Relaxed crystal structures

TiPdPb (I-4c2), relaxed in r2SCAN:
{"group": "I-4c2", "cell": {"a": 8.788, "c": 12.413}, "sites": [["Ti", "16i", 0.9955, 0.2505, 0.1249], ["Pd", "4a", 0, 0, 0.25], ["Pd", "4b", 0, 0, 0], ["Pd", "8e", 0.2447, 0.2447, 0.25], ["Pb", "16i", 0.2219, 0.496, 0.1109]]}

KTiAs (P4/nmm), relaxed in r2SCAN:
{"group": "P4/nmm", "origin": 2, "cell": {"a": 4.229, "c": 11.021}, "sites": [["K", "2c", 0.25, 0.25, 0.2939], ["Ti", "2a", 0.75, 0.25, 0], ["As", "2c", 0.25, 0.25, 0.8696]]}

TiPdPb (Fmm2), relaxed in r2SCAN:
{"group": "Fmm2", "cell": {"a": 17.678, "b": 17.702, "c": 12.553}, "sites": [["Pd", "4a", 0, 0, 0.245], ["Pd", "4a", 0, 0, 0.4903], ["Pd", "8d", 0.2455, 0, -0.0092], ["Pd", "8c", 0, 0.2519, -0.0078], ["Pd", "8b", 0.25, 0.25, -0.0096], ["Pd", "16e", 0.122, 0.125, 0.2389], ["Pd", "16e", 0.1262, 0.1234, 0.7416], ["Ti", "8d", 0.126, 0, 0.1121], ["Ti", "8d", 0.1266, 0, 0.6179], ["Ti", "16e", 0.124, 0.2505, 0.1159], ["Ti", "8c", 0, 0.1276, 0.3676], ["Ti", "8c", 0, 0.1244, 0.8649], ["Ti", "16e", 0.2508, 0.1246, 0.3652], ["Pb", "8c", 0, 0.1173, 0.0956], ["Pb", "8c", 0, 0.1236, 0.6173], ["Pb", "16e", 0.2488, 0.1252, 0.116], ["Pb", "8d", 0.1305, 0, 0.3701], ["Pb", "8d", 0.1127, 0, 0.8751], ["Pb", "16e", 0.1248, 0.2499, 0.3648]]}

TiPdSn (P-4m2), relaxed in PBEsol:
{"group": "P-4m2", "cell": {"a": 12.962, "c": 6.162}, "sites": [["Pd", "1d", 0, 0, 0.5], ["Pd", "4j", 0.3371, 0, -0.0013], ["Pd", "4h", 0.3326, 0.3326, 0], ["Pd", "4i", 0.1645, 0.1645, 0.5], ["Pd", "4k", 0.1674, 0.5, 0.5023], ["Pd", "1c", 0.5, 0.5, 0.5], ["Ti", "4j", 0.167, 0, 0.2347], ["Ti", "2g", 0, 0.5, 0.7522], ["Ti", "8l", 0.1659, 0.3324, 0.2508], ["Ti", "4k", 0.3334, 0.5, 0.7504], ["Sn", "4j", 0.1613, 0, 0.7761], ["Sn", "2g", 0, 0.5, 0.2564], ["Sn", "8l", 0.166, 0.332, 0.7488], ["Sn", "4k", 0.3329, 0.5, 0.2495]]}

TiAuIn (R3m), relaxed in r2SCAN:
{"group": "R3m", "cell": {"a": 17.824, "c": 10.899}, "sites": [["Ti", "3a", 0, 0, 0], ["Ti", "18c", 0.2503, 0.0003, 0.0132], ["Ti", "9b", 0.4994, 0.5006, 0.0145], ["Ti", "9b", 0.2472, 0.7528, 0.023], ["Ti", "9b", 0.7469, 0.2531, 0.0082], ["In", "3a", 0, 0, 0.2672], ["Au", "18c", 0.25, 0.0009, 0.2644], ["Au", "9b", 0.4992, 0.5008, 0.2638], ["Au", "9b", 0.2479, 0.7521, 0.2653], ["Au", "9b", 0.7496, 0.2504, 0.2617], ["Au", "3a", 0, 0, 0.5178], ["In", "18c", 0.2513, -0.0001, 0.5148], ["In", "9b", 0.4994, 0.5006, 0.5127], ["In", "9b", 0.249, 0.751, 0.5142], ["In", "9b", 0.7514, 0.2486, 0.5112]]}

TiAuGa (R3m), relaxed in r2SCAN:
{"group": "R3m", "cell": {"a": 17.107, "c": 10.493}, "sites": [["Ti", "3a", 0, 0, 0], ["Ti", "18c", 0.2506, 0.0003, 0.008], ["Ti", "9b", 0.4984, 0.5016, 0.011], ["Ti", "9b", 0.2502, 0.7498, 0.0147], ["Ti", "9b", 0.7482, 0.2518, 1.0059], ["Ga", "3a", 0, 0, 0.2483], ["Au", "18c", 0.249, 0.0007, 0.2585], ["Au", "9b", 0.4991, 0.5009, 0.2595], ["Au", "9b", 0.2467, 0.7533, 0.2625], ["Au", "9b", 0.75, 0.25, 0.2576], ["Au", "3a", 0, 0, 0.4921], ["Ga", "18c", 0.2514, 0.0008, 0.5088], ["Ga", "9b", 0.4999, 0.5001, 0.5083], ["Ga", "9b", 0.2492, 0.7508, 0.5097], ["Ga", "9b", 0.7494, 0.2506, 0.5067]]}

TiPdSn (P63mc), relaxed in r2SCAN:
{"group": "P6_3mc", "cell": {"a": 4.367, "c": 42.455}, "sites": [["Pd", "2a", 0, 0, 0], ["Pd", "2b", "1/3", "2/3", 0.0828], ["Pd", "2b", "1/3", "2/3", 0.6654], ["Pd", "2a", 0, 0, 0.2491], ["Pd", "2b", "1/3", "2/3", 0.3329], ["Pd", "2b", "1/3", "2/3", 0.9168], ["Sn", "2a", 0, 0, 0.0624], ["Sn", "2b", "1/3", "2/3", 0.145], ["Sn", "2b", "1/3", "2/3", 0.7283], ["Sn", "2a", 0, 0, 0.3121], ["Sn", "2b", "1/3", "2/3", 0.3959], ["Sn", "2b", "1/3", "2/3", 0.9799], ["Ti", "2b", "1/3", "2/3", 0.5235], ["Ti", "2b", "1/3", "2/3", 0.6021], ["Ti", "2a", 0, 0, 0.1863], ["Ti", "2b", "1/3", "2/3", 0.2702], ["Ti", "2b", "1/3", "2/3", 0.854], ["Ti", "2a", 0, 0, 0.4378]]}

TiPdPb (P-4), relaxed in r2SCAN:
{"group": "P-4", "cell": {"a": 13.995, "c": 6.278}, "sites": [["Pd", "1b", 0, 0, 0.5], ["Pd", "1c", 0.5, 0.5, 0], ["Pd", "2g", 0, 0.5, 0.5029], ["Pd", "4h", 0.3978, 0.8003, 0], ["Pd", "4h", 0.3046, 0.1014, -0.0019], ["Pd", "4h", 0.1964, 0.9016, 0.4999], ["Pd", "4h", 0.4003, 0.3, 0.4986], ["Ti", "4h", 0.1539, 0.0512, 0.2497], ["Ti", "4h", 0.4513, 0.1501, 0.2483], ["Ti", "4h", 0.752, 0.2502, 0.2508], ["Ti", "4h", 0.0487, 0.3485, 0.2514], ["Ti", "4h", 0.35, 0.4492, 0.2502], ["Pb", "4h", 0.1424, 0.0474, 0.7885], ["Pb", "4h", 0.4528, 0.1504, 0.7467], ["Pb", "4h", 0.7512, 0.2495, 0.7476], ["Pb", "4h", 0.05, 0.3486, 0.7486], ["Pb", "4h", 0.3499, 0.4491, 0.7509]]}

TiAuIn (P-4m2), relaxed in r2SCAN:
{"group": "P-4m2", "cell": {"a": 13.345, "c": 6.29}, "sites": [["Au", "1d", 0, 0, 0.5], ["Au", "4j", 0.3366, 0, -0.0039], ["Au", "4h", 0.333, 0.333, 0], ["Au", "4i", 0.1666, 0.1666, 0.5], ["Au", "4k", 0.1675, 0.5, 0.5025], ["Au", "1c", 0.5, 0.5, 0.5], ["Ti", "4j", 0.1714, 0, 0.2476], ["Ti", "2g", 0, 0.5, 0.7529], ["Ti", "8l", 0.166, 0.3328, 0.2518], ["Ti", "4k", 0.3337, 0.5, 0.7505], ["In", "4j", 0.1563, 0, 0.7894], ["In", "2g", 0, 0.5, 0.2584], ["In", "8l", 0.1662, 0.3333, 0.7515], ["In", "4k", 0.333, 0.5, 0.2497]]}

TiNiPb (P-4m2), relaxed in PBEsol:
{"group": "P-4m2", "cell": {"a": 12.649, "c": 5.97}, "sites": [["Ni", "1d", 0, 0, 0.5], ["Ni", "4j", 0.3362, 0, 0.0021], ["Ni", "4h", 0.3329, 0.3329, 0], ["Ni", "4i", 0.164, 0.164, 0.5], ["Ni", "4k", 0.167, 0.5, 0.4996], ["Ni", "1c", 0.5, 0.5, 0.5], ["Ti", "4j", 0.1726, 0, 0.2626], ["Ti", "2g", 0, 0.5, 0.7501], ["Ti", "8l", 0.1652, 0.3327, 0.2502], ["Ti", "4k", 0.3337, 0.5, 0.7491], ["Pb", "4j", 0.1602, 0, 0.7821], ["Pb", "2g", 0, 0.5, 0.2522], ["Pb", "8l", 0.1675, 0.3334, 0.7485], ["Pb", "4k", 0.3328, 0.5, 0.2489]]}

TiPdPb (Pnma), relaxed in PBEsol:
{"group": "Pnma", "cell": {"a": 35.262, "b": 4.386, "c": 6.23}, "sites": [["Ti", "4c", 0.0333, 0.25, 0.2361], ["Pb", "4c", 0.0255, 0.25, 0.7006], ["Pd", "4c", 0.0327, 0.75, 0.98], ["Ti", "4c", 0.0932, 0.75, 0.746], ["Pb", "4c", 0.0937, 0.75, 0.2449], ["Pd", "4c", 0.0941, 0.25, 0.4987], ["Ti", "4c", 0.1561, 0.25, 0.247], ["Pb", "4c", 0.1563, 0.25, 0.7473], ["Pd", "4c", 0.1562, 0.75, 0.9974], ["Ti", "4c", 0.2187, 0.75, 0.7469], ["Pb", "4c", 0.2188, 0.75, 0.2461], ["Pd", "4c", 0.2187, 0.25, 0.4971]]}

TiPdPb (F-43m), relaxed in r2SCANh:
{"group": "F-43m", "cell": {"a": 6.245}, "sites": [["Ti", "4a", 0, 0, 0], ["Pd", "4c", 0.25, 0.25, 0.25], ["Pb", "4b", 0.5, 0.5, 0.5]]}

TiPdPb (P-4m2), relaxed in r2SCAN:
{"group": "P-4m2", "cell": {"a": 13.276, "c": 6.278}, "sites": [["Pd", "1d", 0, 0, 0.5], ["Pd", "4j", 0.3377, 0, 0.9987], ["Pd", "4h", 0.3326, 0.3326, 0], ["Pd", "4i", 0.1639, 0.1639, 0.5], ["Pd", "4k", 0.1677, 0.5, 0.5025], ["Pd", "1c", 0.5, 0.5, 0.5], ["Ti", "4j", 0.171, 0, 0.2501], ["Ti", "2g", 0, 0.5, 0.7529], ["Ti", "8l", 0.1654, 0.3325, 0.2512], ["Ti", "4k", 0.3334, 0.5, 0.7501], ["Pb", "4j", 0.158, 0, 0.7883], ["Pb", "2g", 0, 0.5, 0.2583], ["Pb", "8l", 0.1665, 0.3322, 0.7487], ["Pb", "4k", 0.333, 0.5, 0.2491]]}
